Relaxed point defects in YBi15O24 (Pm)

Each is one defect in a periodic cell, named by the atoms that it adds and removes. Nearby atoms may have rearranged, and its site needn't be the most stable one. Unless it was free, the lattice is the bulk crystal's, which may come from another functional.

O in place of one Y atom (Bi30O49Y, charge +3, atomic moments summing to 1.8 μB), loosely relaxed in r2SCAN:
80
Lattice="7.8557 -7.6795 -0.0166 7.8557 7.6795 -0.0166 -0.1985 0 11.3082" pbc="T T T"
Bi 8.287 -3.455 0.004
Bi 4.289 -4.033 0.144
Bi 4.187 0.048 0.113
Bi 8.339 3.597 0.115
Bi 4.235 4.025 0.223
O 0.364 0.121 0.755
O 14.804 -0.337 1.148
O 6.051 -0.062 1.091
O 8.479 -6.345 1.197
O 8.751 -1.465 1.247
O 8.603 1.694 1.276
O 11.766 1.575 1.394
O 3.88 1.69 1.569
O 6.512 4.133 1.611
O 3.799 -1.385 1.733
O 12.372 -1.423 1.689
O 9.978 -3.831 2.038
O 10.147 3.881 1.997
Bi 5.839 -1.785 2.733
Bi 6.03 1.851 2.841
Bi 10.206 1.887 2.776
Bi 6.112 -5.723 3.042
Bi 6.075 5.723 2.977
Bi 9.729 -1.995 3.057
Bi 2.481 2.075 3.146
Bi 2.392 -2.112 3.288
O 13.979 -0.001 3.83
O 5.985 -0.071 3.936
O 7.832 -2.442 4.031
O 7.779 5.358 4.098
O 12.261 2.261 4.241
O 4.347 2.38 4.207
O 4.32 -2.412 4.251
O 12.603 -2.341 4.506
O 7.411 2.25 4.536
O 7.497 -5.47 4.632
O 10.038 -3.864 4.891
O 9.973 3.804 4.859
Bi 12.068 -0.143 5.543
Bi 7.851 0.197 5.594
Bi 0.121 0.157 5.721
Bi 8.136 -3.657 5.872
Bi 4.102 0.027 5.942
Bi 11.836 3.631 5.905
Bi 8.073 3.801 5.851
Bi 4.01 3.835 6.021
O 13.915 -0.011 6.617
O 6.063 0.095 6.757
O 11.398 1.577 6.885
O 11.598 -1.685 7.014
O 8.524 -1.517 6.956
O 8.37 1.761 7.054
O 8.324 -6.034 7.226
O 3.721 1.618 7.321
O 8.362 6.253 7.338
O 3.804 -1.506 7.397
O 9.986 -3.788 7.641
O 10.033 3.871 7.655
Bi 6.185 -5.759 8.402
Bi 6.287 5.887 8.435
Bi 9.972 -1.835 8.505
Bi 9.973 1.934 8.517
Bi 5.886 -1.812 8.56
Bi 5.91 1.961 8.584
Bi 9.759 -5.55 8.81
Bi 2.034 -2.01 8.812
O 14.257 0.072 9.433
O 5.856 0.076 9.543
O 7.723 -4.819 9.559
O 7.807 5.038 9.766
O 7.771 -1.836 9.933
O 7.708 2.033 9.988
O 12.491 2.154 9.981
O 12.485 -2.015 10.095
O 4.575 -2.269 10.182
O 4.588 2.419 10.199
O 9.983 -3.604 10.392
O 10.086 3.647 10.438
Bi 12.654 -0.064 11.202
Y 7.628 0.059 11.199

O in place of one Y atom (Bi30O49Y, charge -1), loosely relaxed in r2SCAN:
80
Lattice="7.8557 -7.6795 -0.0166 7.8557 7.6795 -0.0166 -0.1985 0 11.3082" pbc="T T T"
Bi 8.253 -3.556 0.053
Bi 8.252 3.554 0.063
Bi 4.031 -0.043 0.242
Bi 4.21 3.979 0.212
Bi 4.195 -3.969 0.252
O 0.986 0.001 1.052
O 5.968 -0.016 1.079
O 8.6 -1.563 1.255
O 13.885 0.005 1.287
O 8.594 1.558 1.267
O 11.59 -1.629 1.39
O 11.593 1.63 1.388
O 3.758 -1.556 1.731
O 3.79 1.518 1.729
O 8.523 -6.498 1.788
O 8.506 6.502 1.796
O 9.937 -3.908 2.066
O 9.938 3.891 2.068
Bi 6.228 5.886 2.731
Bi 6.258 -5.891 2.753
Bi 9.99 -1.927 2.815
Bi 5.935 1.853 2.825
Bi 10.014 1.913 2.82
Bi 5.914 -1.883 2.869
Bi 2.224 -2.037 3.284
Bi 2.313 2.027 3.275
O 5.947 -0.003 3.852
O 14.092 -0.009 3.883
O 7.851 5.289 4.162
O 7.81 -5.41 4.308
O 7.638 -2.256 4.272
O 12.518 -2.171 4.342
O 7.622 2.194 4.306
O 12.488 2.209 4.29
O 4.462 2.448 4.282
O 4.474 -2.372 4.388
O 10.057 -3.735 4.87
O 10.051 3.717 4.868
Bi 12.134 -0.007 5.449
Bi 7.889 -0.004 5.557
Bi 0.155 0.059 5.694
Bi 8.093 3.731 5.73
Bi 4.098 -4.059 5.841
Bi 8.112 -3.758 5.766
Bi 4.104 4.051 5.838
Bi 4.103 -0.05 5.902
O 13.94 0.028 6.591
O 6.075 -0.021 6.676
O 11.502 -1.575 6.942
O 8.444 -1.587 7.026
O 8.42 1.604 7.003
O 11.475 1.564 6.958
O 8.421 -6.091 7.156
O 8.372 6.189 7.223
O 3.808 -1.54 7.389
O 3.808 1.483 7.386
O 10.057 -3.824 7.683
O 10.001 3.835 7.677
Bi 6.165 -5.807 8.515
Bi 9.979 -1.875 8.468
Bi 5.807 1.889 8.528
Bi 9.948 1.887 8.461
Bi 6.195 5.854 8.485
Bi 5.83 -1.894 8.566
Bi 1.982 2.059 8.785
Bi 9.793 5.628 8.773
O 5.847 0.006 9.478
O 14.101 0.016 9.488
O 7.799 -4.921 9.586
O 7.789 4.94 9.604
O 7.692 -1.95 9.971
O 7.664 1.964 9.981
O 12.559 -2.221 10.108
O 4.438 2.347 10.102
O 12.561 2.26 10.113
O 4.501 -2.297 10.195
O 9.995 -3.654 10.509
O 9.994 3.667 10.516
Y 7.531 0.002 11.194
Bi 12.117 -0.004 11.262

O in place of one Y atom (Bi30O49Y, charge -3), loosely relaxed in r2SCAN:
80
Lattice="7.8557 -7.6795 -0.0166 7.8557 7.6795 -0.0166 -0.1985 0 11.3082" pbc="T T T"
Y 7.756 -0.021 0.003
O 1.777 0.953 0.058
Bi 8.342 3.545 0.14
Bi 4.323 -3.921 0.163
Bi 8.288 -3.768 0.155
Bi 3.974 0.207 0.183
Bi 4.175 4.04 0.311
O 8.939 -5.944 1.061
O 11.356 -1.53 1.231
O 5.99 0.079 1.192
O 13.982 -0.121 1.253
O 8.822 1.489 1.279
O 8.358 -1.637 1.433
O 11.813 1.552 1.489
O 3.653 -1.382 1.686
O 3.918 1.671 1.735
O 8.263 5.65 1.813
O 10.032 -3.764 2.082
O 10.297 3.813 2.06
Bi 6.091 -5.9 2.713
Bi 6.302 5.832 2.748
Bi 5.882 -1.784 2.835
Bi 9.966 -1.802 2.826
Bi 5.93 1.895 2.869
Bi 10.236 1.892 2.872
Bi 2.132 -2.02 3.076
Bi 2.26 2.074 3.129
O 5.914 0.045 3.914
O 14.097 0.009 3.863
O 7.79 -5.298 4.098
O 12.432 2.335 4.192
O 4.331 2.48 4.231
O 12.19 -2.098 4.318
O 4.38 -2.259 4.363
O 7.486 -2.206 4.377
O 7.484 2.18 4.527
O 7.473 5.409 4.641
O 9.944 -3.788 4.865
O 9.948 3.751 4.889
Bi 12.061 -0.019 5.538
Bi 7.844 -0.038 5.581
Bi 7.996 -3.865 5.684
Bi 0.098 -0.189 5.698
Bi 4.008 -3.825 5.83
Bi 11.848 -3.572 5.79
Bi 4.062 -0.022 5.897
Bi 8.076 3.675 5.931
O 13.899 -0.118 6.608
O 6.036 -0.091 6.707
O 11.355 -1.564 6.924
O 3.621 -1.732 7.09
O 8.486 1.517 7.07
O 11.58 1.509 7.123
O 8.278 -6.172 7.179
O 8.302 -1.594 7.175
O 8.358 6.151 7.345
O 3.804 1.312 7.56
O 10.011 -3.859 7.697
O 10.024 3.764 7.737
Bi 6.125 -5.864 8.42
Bi 9.894 -1.942 8.543
Bi 9.985 1.82 8.549
Bi 6.297 5.774 8.542
Bi 6.12 -1.906 8.551
Bi 5.827 1.85 8.638
Bi 9.685 -5.673 8.805
Bi 2.104 -2.093 8.827
O 7.707 -4.826 9.53
O 5.917 -0.053 9.532
O 14.128 -0.012 9.454
O 7.884 4.936 9.691
O 4.498 -2.473 9.921
O 7.766 -1.959 10.017
O 7.71 1.915 10.009
O 12.611 2.188 10.147
O 12.631 -2.224 10.178
O 4.588 2.318 10.304
O 9.998 -3.704 10.527
O 10.073 3.669 10.543
Bi 12.227 -0.036 11.196

O in place of one Y atom (Bi30O49Y, charge -5), loosely relaxed in r2SCAN:
80
Lattice="7.8557 -7.6795 -0.0166 7.8557 7.6795 -0.0166 -0.1985 0 11.3082" pbc="T T T"
Y 7.788 0.004 0.031
Bi 4.11 0.007 0.09
Bi 8.318 -3.577 0.185
Bi 8.309 3.582 0.179
Bi 4.245 -4.011 0.289
Bi 4.245 3.998 0.294
O 14.029 -0.004 1.214
O 8.669 -1.558 1.334
O 6.078 0.002 1.285
O 8.653 1.573 1.347
O 11.638 -1.544 1.368
O 11.628 1.54 1.357
O 3.679 1.558 1.633
O 8.337 -5.688 1.72
O 3.683 -1.519 1.668
O 8.327 5.658 1.732
O 10.219 -3.769 2.087
O 10.247 3.775 2.094
Bi 6.381 -5.865 2.684
Bi 6.364 5.86 2.692
Bi 5.826 -1.846 2.909
Bi 10.185 -1.84 2.885
Bi 10.186 1.846 2.885
Bi 5.847 1.852 2.912
Bi 2.145 -2.043 3.11
Bi 2.151 2.043 3.1
O 14.25 0 3.807
O 5.82 0.002 3.96
O 12.224 -2.233 4.241
O 4.304 -2.35 4.347
O 12.229 2.237 4.25
O 4.312 2.362 4.334
O 7.582 -5.435 4.541
O 7.421 -2.226 4.462
O 7.431 2.226 4.461
O 7.558 5.438 4.562
O 9.89 -3.751 4.832
O 9.885 3.757 4.837
Bi 12.119 0.006 5.47
Bi 7.811 -0.007 5.569
Bi 0.13 -0.008 5.69
Bi 11.797 -3.635 5.806
Bi 11.795 3.64 5.813
Bi 8.037 -3.761 5.882
Bi 8.036 3.756 5.894
Bi 4.036 -0.002 5.956
O 13.933 0.002 6.573
O 6.024 -0.001 6.723
O 11.446 -1.502 6.924
O 11.446 1.502 6.929
O 8.343 -1.514 7.103
O 8.344 1.506 7.103
O 8.342 -6.193 7.318
O 8.343 6.186 7.316
O 3.789 -1.54 7.407
O 3.795 1.53 7.419
O 9.972 -3.713 7.558
O 9.969 3.708 7.562
Bi 6.245 -5.811 8.498
Bi 9.93 -1.862 8.479
Bi 9.928 1.857 8.485
Bi 6.241 5.809 8.499
Bi 5.947 -1.896 8.623
Bi 5.945 1.89 8.616
Bi 1.998 -1.984 8.878
Bi 1.995 1.982 8.877
O 5.899 -0.001 9.541
O 14.098 -0.001 9.459
O 7.734 -4.897 9.688
O 7.737 4.896 9.681
O 2.045 -0.001 9.914
O 7.754 -1.907 9.993
O 7.76 1.907 9.988
O 12.577 -2.238 10.116
O 12.566 2.231 10.109
O 4.617 -2.323 10.25
O 4.626 2.319 10.253
O 10.04 -3.614 10.592
O 10.036 3.616 10.595
Bi 12.226 -0.008 11.203

O in place of one Y atom (Bi30O49Y, charge +4, atomic moments summing to 0.9 μB), loosely relaxed in r2SCAN:
80
Lattice="7.8557 -7.6795 -0.0166 7.8557 7.6795 -0.0166 -0.1985 0 11.3082" pbc="T T T"
Bi 8.277 -3.408 0.006
Bi 4.288 -4.073 0.142
Bi 4.149 0.035 0.123
Bi 8.356 3.615 0.149
Bi 4.233 4.017 0.195
O 0.329 0.223 0.762
O 6.025 -0.015 1.085
O 8.422 -6.238 1.202
O 14.781 -0.257 1.173
O 8.708 -1.389 1.281
O 8.532 1.788 1.259
O 11.69 1.593 1.382
O 6.691 4.209 1.367
O 3.805 1.635 1.582
O 3.818 -1.463 1.676
O 12.441 -1.485 1.69
O 9.981 3.931 1.934
O 9.981 -3.792 2.022
Bi 5.89 -1.8 2.698
Bi 5.951 1.836 2.849
Bi 10.162 1.929 2.781
Bi 6.163 5.73 2.941
Bi 6.113 -5.749 3.088
Bi 9.717 -1.967 3.058
Bi 2.396 2.098 3.134
Bi 2.426 -2.086 3.268
O 5.968 -0.068 3.895
O 14.016 -0.034 3.865
O 7.83 -2.431 4.03
O 7.882 5.318 3.967
O 4.368 -2.505 4.18
O 12.207 2.178 4.23
O 4.264 2.277 4.231
O 12.754 -2.438 4.507
O 7.348 2.264 4.534
O 7.453 -5.472 4.705
O 9.987 3.781 4.816
O 10.038 -3.834 4.88
Bi 12.124 -0.223 5.57
Bi 7.853 0.212 5.573
Bi 0.145 0.18 5.794
Bi 8.084 3.788 5.817
Bi 8.156 -3.61 5.899
Bi 4.104 -0.004 5.927
Bi 11.848 3.581 5.87
Bi 4.023 3.787 5.995
O 13.947 -0.059 6.683
O 6.069 0.073 6.734
O 8.641 -1.482 6.896
O 11.388 1.524 6.877
O 11.71 -1.765 7.049
O 8.364 1.794 7.015
O 8.301 -6.01 7.27
O 3.706 1.551 7.34
O 3.841 -1.552 7.384
O 8.41 6.293 7.461
O 9.998 -3.801 7.65
O 10.055 3.853 7.655
Bi 6.182 -5.761 8.423
Bi 5.93 -1.817 8.546
Bi 10.049 -1.84 8.497
Bi 9.972 1.907 8.476
Bi 6.389 5.875 8.534
Bi 5.807 1.952 8.554
Bi 2.158 -2.027 8.826
Bi 9.753 -5.535 8.855
O 5.846 0.078 9.533
O 14.243 0.079 9.492
O 7.695 -4.782 9.584
O 7.791 -1.788 9.935
O 12.43 2.107 9.974
O 7.574 2.153 10.042
O 4.587 -2.354 10.116
O 12.454 -2.015 10.094
O 4.43 2.411 10.114
O 7.882 5.186 10.082
O 9.981 -3.571 10.406
O 10.051 3.6 10.467
Bi 12.637 -0.064 11.195
Y 7.595 0.106 11.182

O in place of one Y atom (Bi30O49Y, charge +2, atomic moments summing to 0.9 μB), loosely relaxed in r2SCAN:
80
Lattice="7.8557 -7.6795 -0.0166 7.8557 7.6795 -0.0166 -0.1985 0 11.3082" pbc="T T T"
Bi 8.302 -3.496 0.003
Bi 4.309 -3.996 0.115
Bi 4.237 0.072 0.092
Bi 8.354 3.562 0.087
Bi 4.245 3.992 0.266
O 0.351 0.025 0.768
O 14.769 -0.438 1.113
O 6.083 -0.123 1.087
O 8.455 -6.45 1.217
O 8.786 -1.546 1.207
O 8.79 1.577 1.191
O 11.92 1.561 1.467
O 3.909 1.697 1.574
O 12.322 -1.414 1.654
O 3.784 -1.345 1.75
O 6.278 4.04 1.909
O 10.235 3.839 2
O 9.975 -3.874 2.063
Bi 10.259 1.839 2.742
Bi 5.795 -1.76 2.757
Bi 6.061 1.89 2.855
Bi 6.089 -5.663 2.993
Bi 5.976 5.75 3.034
Bi 9.732 -2.021 3.055
Bi 2.531 2.054 3.179
Bi 2.354 -2.134 3.255
O 13.925 0.061 3.795
O 7.838 -2.442 4.032
O 5.967 -0.086 4.001
O 4.395 2.455 4.198
O 7.66 5.438 4.225
O 4.241 -2.33 4.28
O 12.322 2.36 4.273
O 12.438 -2.242 4.501
O 7.551 -5.45 4.559
O 7.425 2.266 4.552
O 10.035 -3.894 4.9
O 9.946 3.842 4.879
Bi 12.02 -0.048 5.542
Bi 0.096 0.135 5.646
Bi 7.842 0.197 5.603
Bi 8.106 -3.719 5.833
Bi 3.957 -3.966 5.946
Bi 4.101 0.068 5.948
Bi 8.063 3.82 5.89
Bi 3.984 3.903 6.055
O 13.897 0.018 6.571
O 6.059 0.14 6.777
O 11.432 1.646 6.909
O 11.488 -1.614 6.979
O 8.42 -1.496 7.026
O 8.389 1.759 7.064
O 8.339 -6.03 7.164
O 8.366 6.272 7.245
O 3.737 1.687 7.315
O 3.813 -1.464 7.398
O 9.966 -3.767 7.635
O 10.031 3.898 7.653
Bi 6.175 -5.778 8.382
Bi 6.277 5.865 8.396
Bi 5.884 -1.804 8.533
Bi 9.898 -1.821 8.509
Bi 9.978 1.963 8.545
Bi 5.978 1.97 8.611
Bi 9.741 -5.562 8.766
Bi 1.943 -1.988 8.801
O 14.274 0.052 9.409
O 7.729 -4.853 9.531
O 5.896 0.067 9.536
O 7.81 4.921 9.559
O 7.778 -1.886 9.924
O 7.799 1.972 9.945
O 12.516 2.179 9.971
O 12.611 -2.095 10.118
O 4.604 -2.237 10.198
O 4.752 2.359 10.331
O 9.994 -3.658 10.388
O 10.099 3.678 10.419
Bi 12.639 -0.111 11.181
Y 7.666 0.016 11.206

O in place of one Y atom (Bi30O49Y, charge -2, atomic moments summing to 0.8 μB), loosely relaxed in r2SCAN:
80
Lattice="7.8557 -7.6795 -0.0166 7.8557 7.6795 -0.0166 -0.1985 0 11.3082" pbc="T T T"
Bi 8.251 -3.616 0.075
Bi 4.313 -3.932 0.173
Bi 4.076 0.133 0.195
O 1.522 0.803 0.173
Bi 8.339 3.589 0.151
Bi 4.177 4.019 0.311
O 8.838 -6.113 1.102
O 6.004 0.049 1.156
O 11.405 -1.572 1.258
O 14.011 -0.102 1.25
O 8.791 1.504 1.291
O 8.426 -1.641 1.354
O 11.809 1.53 1.5
O 3.698 -1.455 1.669
O 3.872 1.612 1.732
O 8.287 5.669 1.8
O 10.005 -3.843 2.077
O 10.288 3.796 2.061
Bi 6.086 -5.888 2.73
Bi 6.311 5.836 2.733
Bi 9.985 -1.862 2.819
Bi 5.889 -1.825 2.884
Bi 5.94 1.888 2.863
Bi 10.221 1.875 2.87
Bi 2.146 -2.032 3.07
Bi 2.323 2.078 3.254
O 5.916 0.038 3.899
O 14.086 0.008 3.86
O 7.786 -5.32 4.13
O 12.427 2.331 4.201
O 4.347 2.489 4.221
O 12.181 -2.107 4.293
O 4.401 -2.261 4.399
O 7.518 -2.214 4.375
O 7.466 2.196 4.512
O 7.483 5.42 4.627
O 9.971 -3.828 4.877
O 9.948 3.759 4.891
Bi 12.075 0.004 5.509
Bi 7.848 -0.019 5.594
Bi 8.006 -3.874 5.695
Bi 0.097 -0.181 5.679
Bi 11.879 -3.546 5.803
Bi 3.999 -3.854 5.853
Bi 4.056 -0.045 5.913
Bi 8.072 3.687 5.925
O 13.904 -0.103 6.597
O 6.03 -0.065 6.713
O 11.353 -1.561 6.893
O 8.309 -6.143 7.145
O 3.686 -1.735 7.145
O 8.476 1.538 7.067
O 11.553 1.518 7.093
O 8.308 -1.577 7.18
O 8.371 6.179 7.348
O 3.744 1.321 7.553
O 10.049 -3.843 7.673
O 10.028 3.781 7.738
Bi 6.11 -5.841 8.423
Bi 6.074 -1.893 8.533
Bi 9.92 -1.92 8.515
Bi 9.983 1.834 8.546
Bi 6.308 5.804 8.549
Bi 5.823 1.87 8.649
Bi 9.691 -5.652 8.737
Bi 2.095 -2.082 8.838
O 7.681 -4.746 9.466
O 5.911 -0.04 9.531
O 14.151 0.015 9.466
O 7.89 4.978 9.712
O 4.519 -2.422 9.988
O 7.759 -1.925 10.006
O 7.695 1.95 10
O 12.556 2.195 10.105
O 12.641 -2.24 10.186
O 4.569 2.287 10.309
O 9.995 -3.7 10.526
O 10.068 3.694 10.543
Bi 12.241 -0.052 11.21
Y 7.582 0.019 11.284

O in place of one Y atom (Bi30O49Y, charge -4, atomic moments summing to 0.9 μB), loosely relaxed in r2SCAN:
80
Lattice="7.8557 -7.6795 -0.0166 7.8557 7.6795 -0.0166 -0.1985 0 11.3082" pbc="T T T"
Y 7.795 0.004 0.023
Bi 4.138 0.007 0.136
Bi 8.33 -3.592 0.195
Bi 8.323 3.596 0.191
Bi 4.25 -3.996 0.293
Bi 4.25 3.985 0.296
O 6.046 0.002 1.225
O 14.026 -0.002 1.211
O 8.663 -1.565 1.333
O 11.619 1.544 1.344
O 8.645 1.577 1.347
O 11.633 -1.547 1.357
O 8.342 -5.693 1.711
O 3.7 -1.52 1.696
O 3.694 1.552 1.668
O 8.336 5.673 1.719
O 10.211 -3.768 2.09
O 10.232 3.773 2.094
Bi 6.375 -5.87 2.673
Bi 6.362 5.867 2.678
Bi 5.827 -1.859 2.928
Bi 10.185 -1.834 2.88
Bi 10.184 1.839 2.88
Bi 5.844 1.866 2.931
Bi 2.135 -2.046 3.112
Bi 2.139 2.046 3.107
O 14.249 0 3.803
O 5.839 0.003 3.944
O 12.233 -2.23 4.241
O 12.236 2.235 4.246
O 4.317 -2.341 4.376
O 4.321 2.352 4.365
O 7.587 -5.433 4.526
O 7.425 -2.222 4.469
O 7.43 2.227 4.468
O 7.569 5.438 4.543
O 9.897 -3.748 4.858
O 9.892 3.754 4.86
Bi 12.106 0.004 5.496
Bi 7.806 -0.005 5.591
Bi 0.12 -0.008 5.659
Bi 11.819 -3.633 5.798
Bi 11.814 3.636 5.803
Bi 8.025 -3.77 5.871
Bi 8.024 3.767 5.88
Bi 4.019 -0.005 5.959
O 13.936 0.001 6.58
O 6.005 -0.003 6.735
O 11.432 -1.513 6.945
O 11.426 1.512 6.944
O 8.349 -1.526 7.121
O 8.345 1.524 7.121
O 8.356 -6.161 7.28
O 8.358 6.156 7.279
O 3.757 -1.555 7.411
O 3.761 1.542 7.42
O 9.98 -3.747 7.63
O 9.978 3.742 7.634
Bi 6.242 -5.813 8.505
Bi 9.922 -1.862 8.51
Bi 9.918 1.856 8.514
Bi 6.24 5.809 8.505
Bi 5.945 -1.895 8.636
Bi 5.942 1.89 8.631
Bi 1.98 -2.012 8.823
Bi 1.977 2.008 8.821
O 14.104 -0.002 9.461
O 5.89 -0.001 9.556
O 7.779 -4.916 9.669
O 2.014 -0.002 9.703
O 7.78 4.915 9.663
O 7.753 -1.916 9.991
O 7.757 1.916 9.988
O 12.605 -2.251 10.127
O 12.6 2.244 10.124
O 4.59 -2.306 10.248
O 4.598 2.301 10.253
O 10.047 -3.652 10.586
O 10.043 3.652 10.588
Bi 12.224 -0.005 11.202

O in place of one Bi atom (Bi29O49Y2, charge +1), loosely relaxed in r2SCAN:
80
Lattice="7.8557 -7.6795 -0.0166 7.8557 7.6795 -0.0166 -0.1985 0 11.3082" pbc="T T T"
Bi 12.024 -0.079 0.015
Bi 4.048 -3.945 0.103
Bi 8.211 -3.776 0.125
Bi 4.122 -0.089 0.209
Bi 8.272 4.351 0.324
Bi 4.052 3.931 0.395
O 6.02 -0.065 1.107
O 13.849 -0.007 1.126
O 11.401 1.562 1.343
O 8.814 6.207 1.261
O 11.538 -1.762 1.391
O 8.269 1.607 1.449
O 8.398 -6.067 1.479
O 8.514 -1.513 1.481
O 3.907 -1.77 1.56
O 3.658 1.465 1.62
O 10.002 -3.844 2.048
O 9.932 3.87 2.004
Bi 6.177 -1.835 2.735
Bi 6.152 1.86 2.807
Bi 9.845 1.91 2.846
Bi 6.105 -5.816 2.871
Bi 9.944 -1.946 3.002
Bi 2 1.934 2.996
Bi 6.145 5.79 3.02
Bi 2.343 -1.981 3.071
O 6.195 -0.007 3.816
O 14.045 0.017 3.888
O 7.708 -5.248 4.235
O 4.571 -2.379 4.213
O 7.743 2.371 4.236
O 7.865 -2.152 4.257
O 7.851 5.496 4.297
O 12.401 2.148 4.372
O 12.595 -2.29 4.54
O 4.676 2.183 4.497
O 10.092 -3.745 4.845
O 10.098 3.884 4.815
Bi 4.284 0.094 5.582
Bi 4.169 -3.912 5.701
Bi 12.073 -0.161 5.698
Bi 0.172 0.006 5.721
Bi 7.991 0.118 5.685
Bi 8.178 -3.663 5.768
Bi 8.217 3.887 5.822
Bi 4.053 3.656 5.945
O 13.97 -0.029 6.663
O 6.12 0.08 6.653
O 3.266 1.615 6.77
O 8.552 -1.534 7.023
O 8.609 6.069 7.01
O 11.674 1.537 7.136
O 8.709 1.738 7.073
O 8.197 -6.208 7.375
O 11.702 -1.461 7.422
O 3.876 -1.267 7.378
O 9.906 -3.84 7.675
O 10.177 3.942 7.672
Bi 6.153 -5.858 8.361
Bi 5.863 -1.63 8.468
Bi 10.204 2.022 8.527
Bi 2.143 1.937 8.568
Bi 5.927 5.782 8.606
Bi 2.206 -1.857 8.652
Bi 9.893 -1.904 8.67
O 5.695 1.661 9.335
O 13.793 0.049 9.469
O 5.947 0.253 9.715
O 9.439 0.566 9.784
O 11.955 2.273 9.763
O 4.422 2.054 9.859
O 4.403 -2.301 9.972
O 7.612 -2.04 10.043
O 7.698 5.797 10.04
O 7.497 -5.489 10.09
O 12.43 -2.341 10.18
O 9.79 3.85 10.446
O 9.938 -3.902 10.524
Y 7.561 -7.532 11.267
Y 7.756 -0.035 11.279

O in place of one Bi atom (Bi29O49Y2, charge +3), loosely relaxed in r2SCAN:
80
Lattice="7.8557 -7.6795 -0.0166 7.8557 7.6795 -0.0166 -0.1985 0 11.3082" pbc="T T T"
Bi 4.226 -0.054 -0.002
Y 7.843 0.161 0.026
Bi 4.23 -3.95 0.075
Bi 12.016 -0.222 0.125
Bi 8.298 -3.577 0.168
Bi 8.353 3.903 0.193
Bi 4.116 3.614 0.322
O 13.875 -0.092 1.061
O 6.008 0.094 1.086
O 3.197 1.563 1.057
O 8.854 6.179 1.156
O 8.609 -1.537 1.297
O 8.802 1.689 1.383
O 11.7 1.49 1.52
O 8.154 -6.208 1.703
O 11.656 -1.584 1.736
O 3.941 -1.433 1.714
O 9.852 -3.868 1.97
O 10.151 3.935 1.981
Bi 6.139 -5.885 2.709
Bi 5.93 -1.479 2.833
Bi 2.08 1.892 2.845
Bi 2.147 -1.835 2.916
Bi 10.212 2.034 2.89
Bi 5.976 5.747 2.899
Bi 9.902 -1.917 2.983
O 5.765 1.813 3.63
O 13.922 -0.009 3.823
O 6.208 0.502 4.047
O 11.998 2.286 4.078
O 9.528 0.475 4.169
O 4.481 2.086 4.203
O 7.723 5.469 4.239
O 4.508 -2.145 4.386
O 7.398 -5.369 4.505
O 12.412 -2.293 4.454
O 7.643 -1.737 4.492
O 9.907 3.799 4.774
O 10.005 -3.957 4.882
Bi 7.89 -7.528 5.529
Bi 3.995 -3.844 5.679
Bi 12.071 -0.091 5.675
Bi 7.94 -0.036 5.704
Bi 4.095 -0.087 5.908
Bi 3.988 3.926 5.945
Bi 8.176 4.208 5.938
Bi 8.175 -3.945 5.954
O 14 -0.011 6.702
O 6.057 -0.068 6.765
O 8.412 1.644 6.823
O 8.717 6.078 6.912
O 8.464 -5.954 7.054
O 11.615 -1.763 7.073
O 3.886 -1.767 7.248
O 8.573 -1.403 7.16
O 11.646 1.464 7.206
O 3.74 1.395 7.448
O 9.957 3.806 7.622
O 9.972 -3.826 7.728
Bi 5.994 -5.872 8.525
Bi 6.126 -1.862 8.515
Bi 5.963 1.877 8.606
Bi 10.051 1.914 8.562
Bi 2.218 -2.018 8.675
Bi 10.038 -1.935 8.698
Bi 6.038 5.725 8.692
Bi 2.038 1.979 8.753
O 6.04 -0.013 9.543
O 13.801 -0.036 9.535
O 7.877 -1.97 9.946
O 12.14 2.205 9.875
O 7.78 5.599 9.948
O 7.659 -5.591 10.014
O 4.586 -2.377 10.006
O 4.434 2.188 10.104
O 7.621 2.174 10.068
O 12.444 -2.365 10.198
O 9.992 3.838 10.417
O 9.981 -3.75 10.483
Y 7.651 -7.625 11.271

O in place of one Bi atom (Bi29O49Y2, charge -1), loosely relaxed in r2SCAN:
80
Lattice="7.8557 -7.6795 -0.0166 7.8557 7.6795 -0.0166 -0.1985 0 11.3082" pbc="T T T"
Bi 4.184 -0.108 0.046
Y 7.865 7.668 0
Bi 4.248 -3.92 0.076
Bi 8.283 -3.648 0.131
Bi 12.032 -0.285 0.137
Bi 8.364 3.69 0.246
Bi 4.156 3.652 0.251
O 13.886 -0.079 1.057
O 5.995 -0.005 1.055
O 3.281 1.574 1.098
O 8.868 1.632 1.066
O 8.668 -1.493 1.27
O 8.634 6.187 1.415
O 8.244 -6.12 1.541
O 11.678 -1.742 1.636
O 3.795 -1.573 1.57
O 11.728 1.46 1.552
O 9.876 -3.866 2.026
O 10.05 3.822 2.036
Bi 6.086 -5.927 2.741
Bi 5.976 -1.777 2.841
Bi 1.986 1.864 2.844
Bi 10.093 1.875 2.839
Bi 2.163 -1.958 2.991
Bi 9.882 -1.973 2.962
Bi 6.116 5.642 2.993
O 13.988 -0.066 3.812
O 6.152 2.626 3.905
O 7.824 -2.46 4.063
O 4.416 -2.439 4.218
O 6.059 -0.192 4.158
O 7.766 -5.5 4.269
O 12.309 2.179 4.259
O 7.466 2.341 4.383
O 7.786 5.391 4.355
O 12.541 -2.271 4.56
O 10.138 -3.899 4.887
O 9.97 3.69 4.898
O 5.224 2.344 4.972
Bi 12.102 -0.058 5.606
Bi 4.286 0.061 5.631
Bi 7.893 0.087 5.585
Bi 4.068 -3.96 5.729
Bi 8.151 -3.877 5.67
Bi 0.151 0.009 5.665
Bi 8.16 3.922 5.964
Bi 4.019 4 6.118
O 13.974 -0.023 6.633
O 6.103 0.066 6.781
O 8.349 -1.563 7.054
O 11.476 -1.544 7.135
O 11.642 1.546 7.092
O 3.715 1.644 7.132
O 8.475 1.637 7.053
O 8.572 6.083 7.076
O 8.419 -6.148 7.179
O 3.89 -1.482 7.22
O 9.896 -3.806 7.731
O 10.068 3.857 7.69
Bi 5.99 -1.825 8.418
Bi 6.157 -5.807 8.493
Bi 6.034 1.91 8.476
Bi 2.205 -1.927 8.636
Bi 9.816 -1.869 8.57
Bi 10.125 1.933 8.555
Bi 2.173 1.964 8.65
Bi 6.134 5.775 8.71
O 5.988 0.027 9.459
O 13.901 0.035 9.495
O 12.271 2.349 9.796
O 7.718 -2.021 9.937
O 4.389 2.368 9.863
O 7.684 -5.511 10.046
O 4.538 -2.316 10.025
O 7.57 2.158 10.018
O 7.854 5.674 9.971
O 12.601 -2.282 10.299
O 9.984 -3.685 10.507
O 9.99 3.819 10.478
Y 7.58 0.068 11.235
